Relaxed structures: P21/c Ba3As14(011) on I41/a SrAu2O4(112)

1 cell of Ba3As14(011) on 2 of SrAu2O4(112), with [100] along [11-1]; the film is strained by +2.8% and −2.4% in the plane and +0.6% along its normal. The learned potential PET-MAD placed the film on the substrate, for up to three pairs of terminations. DFT then relaxed up to 6 Å on each side of the interface, with the rest of the substrate held and the rest of the film rigid, and the same atoms of each slab alone.

The interface (84 As, 48 Au, 18 Ba, 96 O and 24 Sr atoms), relaxed in r2SCAN+rVV10:
270
Lattice="6.7145 0 0 0 17.4673 0 0 0 60.48" pbc="T T F"
O 3.777 4.119 7.137
O 3.777 12.853 7.137
Au 2.612 5.666 7.446
Au 2.612 14.399 7.446
O 4.522 0.526 7.759
O 4.522 9.259 7.759
O 6.043 6.73 7.984
O 6.043 15.463 7.984
Sr 2.648 2.082 8.56
Sr 5.796 4.288 8.624
Sr 2.648 10.816 8.56
Sr 5.796 13.022 8.624
Au 1.005 7.515 8.671
Au 4.366 7.584 8.681
Au 1.005 16.249 8.671
Au 4.366 16.318 8.681
O 1.689 4.522 8.763
O 1.689 13.256 8.763
O 0.126 1.968 8.921
O 0.126 10.702 8.921
O 2.679 8.35 9.43
O 2.679 17.084 9.43
O 4.193 5.892 9.865
O 4.193 14.625 9.865
O 4.532 2.78 10.248
O 4.532 11.513 10.248
Au 5.749 1.173 10.341
Au 5.749 9.906 10.341
Au 2.314 5.421 10.452
O 0.119 8.263 10.461
Au 2.314 14.154 10.452
O 0.119 16.997 10.461
O 0.448 4.975 11
O 0.448 13.709 11
O 2.073 2.492 11.273
O 2.073 11.226 11.273
O 4.679 0.346 11.886
O 4.679 9.079 11.886
Sr 2.096 0.029 11.959
Au 0.389 3.276 12.038
Au 3.75 3.277 12.018
Sr 5.44 6.606 11.967
Sr 2.096 8.762 11.959
Au 0.389 12.01 12.038
Au 3.75 12.01 12.018
Sr 5.44 15.339 11.967
O 2.838 6.275 12.173
O 2.838 15.008 12.173
O 5.427 4.071 12.792
O 5.427 12.805 12.792
O 0.318 1.599 13.134
O 0.318 10.333 13.134
O 0.702 7.134 13.583
O 0.702 15.868 13.583
Au 5.168 1.092 13.683
Au 1.81 5.458 13.683
Au 5.168 9.825 13.683
Au 1.81 14.192 13.683
O 2.918 3.783 13.782
O 2.918 12.517 13.782
O 3.303 0.584 14.231
O 3.303 9.318 14.231
O 4.908 6.846 14.573
O 4.908 15.579 14.573
O 0.793 4.662 15.222
O 0.793 13.396 15.222
Sr 1.552 2.183 15.341
Sr 4.909 4.367 15.341
Au 3.23 7.642 15.341
Au 6.588 7.642 15.341
Sr 1.552 10.917 15.341
Sr 4.909 13.101 15.341
Au 3.23 16.376 15.341
Au 6.588 16.376 15.341
O 5.667 1.888 15.461
O 5.667 10.622 15.461
O 1.553 8.438 16.109
O 1.553 17.172 16.109
O 3.158 5.966 16.451
O 3.158 14.7 16.451
O 3.542 2.767 16.9
O 3.542 11.501 16.9
Au 4.65 1.092 17
Au 1.293 5.458 17
Au 4.65 9.825 17
Au 1.293 14.192 17
O 5.758 8.15 17.099
O 5.758 16.883 17.099
O 6.143 4.951 17.548
O 6.143 13.684 17.548
O 1.033 2.479 17.891
O 1.033 11.213 17.891
O 3.633 0.295 18.539
O 3.633 9.029 18.539
Sr 1.034 0 18.658
Au 2.713 3.275 18.658
Au 6.07 3.275 18.658
Sr 4.392 6.55 18.658
Sr 1.034 8.734 18.658
Au 2.713 12.009 18.658
Au 6.07 12.009 18.658
Sr 4.392 15.284 18.658
O 1.793 6.255 18.778
O 1.793 14.988 18.778
O 4.393 4.071 19.426
O 4.393 12.805 19.426
O 5.998 1.599 19.768
O 5.998 10.333 19.768
O 6.382 7.134 20.217
O 6.382 15.868 20.217
Au 4.133 1.092 20.317
Au 0.776 5.458 20.317
Au 4.133 9.825 20.317
Au 0.776 14.192 20.317
O 1.884 3.783 20.417
O 1.884 12.517 20.417
O 2.268 0.584 20.865
O 2.268 9.318 20.865
O 3.873 6.846 21.208
O 3.873 15.579 21.208
O 6.467 4.648 21.835
O 6.43 13.477 21.839
Sr 0.562 2.165 21.938
Sr 3.878 4.278 21.928
Au 2.19 7.639 21.947
Sr 0.517 10.941 21.927
Au 5.553 7.633 21.957
Sr 3.878 13.081 21.96
Au 5.56 16.341 21.994
Au 2.204 16.371 21.98
O 4.687 1.776 22.137
O 4.656 10.583 22.126
O 0.508 8.442 22.703
O 0.522 17.154 22.744
O 2.109 5.921 22.995
O 2.131 14.704 23.117
O 2.575 2.63 23.457
Au 0.26 5.433 23.577
O 2.526 11.372 23.563
Au 3.641 0.997 23.674
O 4.743 8.102 23.725
Au 3.611 9.758 23.655
Au 0.256 14.178 23.655
O 4.777 16.793 23.81
O 5.121 4.92 24.108
O 5.078 13.737 24.151
O 0.12 2.516 24.464
O 0.045 11.429 24.456
O 2.412 8.945 25.036
Sr 3.383 6.48 25.056
Sr 0.017 0.138 25.185
O 2.528 0.236 25.235
Au 5.125 3.224 25.199
Sr 6.591 8.954 25.193
Au 1.716 12.311 25.161
Au 1.784 3.32 25.329
Au 5.114 12.116 25.321
Sr 3.354 15.236 25.288
O 0.765 6.22 25.413
O 0.884 14.243 25.594
O 3.508 4.027 26.107
O 3.405 12.813 26.146
O 5.149 1.64 26.417
O 5.204 10.563 26.555
As 0.628 5.005 26.761
O 4.726 7.514 26.795
Au 2.498 8.936 27.077
Au 2.791 0.915 27.232
O 4.214 15.49 27.691
As 5.98 7.061 27.843
Ba 4.91 3.273 28.295
Ba 4.031 11.558 28.359
As 2.244 5.658 28.532
As 3.963 16.765 28.756
As 2.236 8.094 29.265
As 1.952 1.567 29.533
As 5.951 0.284 29.727
As 6.588 8.616 29.655
As 0.657 4.696 30.143
As 5.623 6.401 30.208
As 1.303 12.616 30.546
As 2.256 16.69 30.601
As 3.307 2.877 31.055
As 5.045 1.255 31.734
As 6.683 11.118 31.915
Ba 6.196 15.028 31.872
Ba 2.776 6.333 31.955
As 2.986 13.208 32.144
As 1.757 9.626 32.602
As 3.487 17.044 32.601
As 6.359 6.447 33.524
Ba 1.316 2.197 33.63
As 4.772 8.213 33.556
As 3.288 11.179 33.585
As 6.361 12.394 33.982
As 5.244 4.407 34.371
As 1.898 13.065 34.438
As 0.1 16.77 34.692
As 2.996 5.045 34.938
As 3.384 7.412 35.4
Ba 0.493 9.455 35.629
As 5.261 0.724 35.851
As 6.648 5.762 35.949
Ba 4.701 14.506 36.166
As 1.819 16.555 36.386
As 2.199 1.446 36.866
As 5.095 7.185 37.101
As 6.665 2.084 37.421
As 3.294 10.883 37.364
As 5.546 11.563 37.813
Ba 3.877 4.292 38.163
As 1.915 12.787 38.203
As 0.442 15.761 38.235
As 5.553 0.043 38.273
As 1.451 6.678 38.702
As 3.479 14.263 39.267
As 2.168 10.66 39.557
Ba 2.613 0.181 39.985
As 0.041 5.152 39.986
Ba 5.969 8.918 39.98
As 5.17 12.674 39.961
As 3.035 7.173 40.401
As 1.736 3.568 40.678
As 3.756 11.157 41.253
As 6.38 0.311 41.681
As 4.792 2.078 41.712
As 3.308 5.043 41.741
Ba 1.336 13.529 41.786
As 6.382 6.258 42.138
As 5.264 15.739 42.527
As 1.918 6.929 42.595
As 0.12 10.635 42.849
As 3.016 16.376 43.094
As 3.405 1.276 43.556
Ba 0.513 3.32 43.786
As 5.281 12.056 44.008
As 6.669 17.093 44.106
Ba 4.721 8.37 44.322
As 1.839 10.42 44.542
As 2.219 12.778 45.023
As 5.115 1.049 45.258
As 3.314 4.747 45.521
As 6.685 13.416 45.577
As 5.567 5.428 45.969
Ba 3.897 15.623 46.32
As 1.935 6.651 46.36
As 0.462 9.626 46.391
As 5.573 11.374 46.429
As 1.532 0.544 46.949
As 3.53 8.186 47.332
As 2.213 4.565 47.784
Ba 5.918 2.705 48.127
As 5.205 6.607 48.076
Ba 2.573 11.544 48.063
As 0.064 16.461 48.136
As 3.128 0.895 48.676
As 1.712 14.786 48.716
As 3.839 5.123 49.431
Ba 1.392 7.64 49.674
As 4.902 13.15 49.725
As 3.306 16.131 49.887
As 6.569 11.483 50.031
As 6.443 0.109 50.296
As 2 0.556 50.833
As 5.431 9.51 51.015
As 3.148 10.114 51.097
As 3.413 12.498 51.569
Ba 0.394 14.51 51.709
As 6.591 11.064 52.552
As 4.967 12.514 53.413

The strained slab of P21/c Ba3As14(011) alone (84 As and 18 Ba atoms), relaxed in r2SCAN+rVV10:
102
Lattice="6.7145 0 0 0 17.4673 0 0 0 40.32" pbc="T T F"
As 0.328 5.276 6.721
As 5.41 6.708 7.626
Ba 4.904 3.247 8.446
As 1.883 5.233 8.551
As 2.187 7.63 8.958
As 6.63 8.243 9.165
As 3.34 17.168 9.282
As 5.597 0.197 9.859
As 5.486 6.279 10.153
As 1.998 1.603 10.252
As 0.421 4.576 10.408
Ba 3.91 10.052 10.425
As 1.432 12.607 10.7
As 3.576 2.965 11.426
As 2.21 16.842 11.442
As 5.241 1.297 12.002
Ba 2.722 6.203 12.031
Ba 6.117 15.073 12
As 0.091 11.119 12.064
As 3.046 13.197 12.35
As 1.784 9.553 12.807
As 3.783 17.209 13.19
As 6.429 6.378 13.702
As 4.842 8.145 13.734
Ba 1.386 2.128 13.808
As 3.358 11.111 13.763
As 6.431 12.325 14.16
As 5.314 4.339 14.549
As 1.968 12.996 14.617
As 0.17 16.702 14.87
As 3.066 4.976 15.116
As 3.454 7.343 15.578
Ba 0.563 9.387 15.807
As 5.331 0.656 16.029
As 0.004 5.693 16.127
Ba 4.771 14.437 16.344
As 1.889 16.487 16.564
As 2.269 1.378 17.044
As 5.165 7.117 17.279
As 3.364 10.814 17.542
As 0.02 2.016 17.599
As 5.617 11.495 17.991
Ba 3.947 4.223 18.341
As 1.985 12.719 18.382
As 0.512 15.693 18.413
As 5.622 17.441 18.451
As 1.521 6.609 18.881
As 3.549 14.195 19.445
As 2.238 10.592 19.735
As 5.24 12.605 20.139
Ba 2.683 0.113 20.163
As 0.111 5.084 20.164
Ba 6.039 8.85 20.158
As 3.106 7.105 20.579
As 1.806 3.5 20.856
As 3.826 11.089 21.431
As 6.45 0.243 21.859
As 4.862 2.009 21.891
As 3.378 4.975 21.919
Ba 1.406 13.46 21.964
As 6.452 6.19 22.317
As 5.334 15.67 22.706
As 1.988 6.86 22.773
As 0.19 10.566 23.027
As 3.086 16.308 23.272
As 3.475 1.208 23.735
Ba 0.583 3.251 23.964
As 5.351 11.987 24.186
As 0.024 17.025 24.284
Ba 4.791 8.302 24.501
As 1.909 10.351 24.72
As 2.289 12.71 25.201
As 5.185 0.981 25.436
As 3.384 4.679 25.699
As 0.041 13.348 25.755
As 5.637 5.359 26.147
As 2.005 6.583 26.538
Ba 3.967 15.555 26.498
As 0.532 9.557 26.57
As 5.643 11.306 26.607
As 1.602 0.475 27.127
As 3.6 8.118 27.51
As 2.283 4.496 27.963
Ba 2.643 11.475 28.241
Ba 5.988 2.637 28.305
As 5.275 6.539 28.254
As 0.134 16.393 28.314
As 3.199 0.826 28.854
As 1.782 14.718 28.894
As 3.909 5.054 29.609
Ba 1.462 7.571 29.852
As 4.971 13.082 29.903
As 3.376 16.063 30.065
As 6.639 11.414 30.209
As 6.513 0.041 30.474
As 2.07 0.487 31.011
As 5.501 9.442 31.193
As 3.218 10.046 31.276
As 3.483 12.429 31.747
Ba 0.464 14.441 31.887
As 6.661 10.996 32.73
As 5.037 12.446 33.591
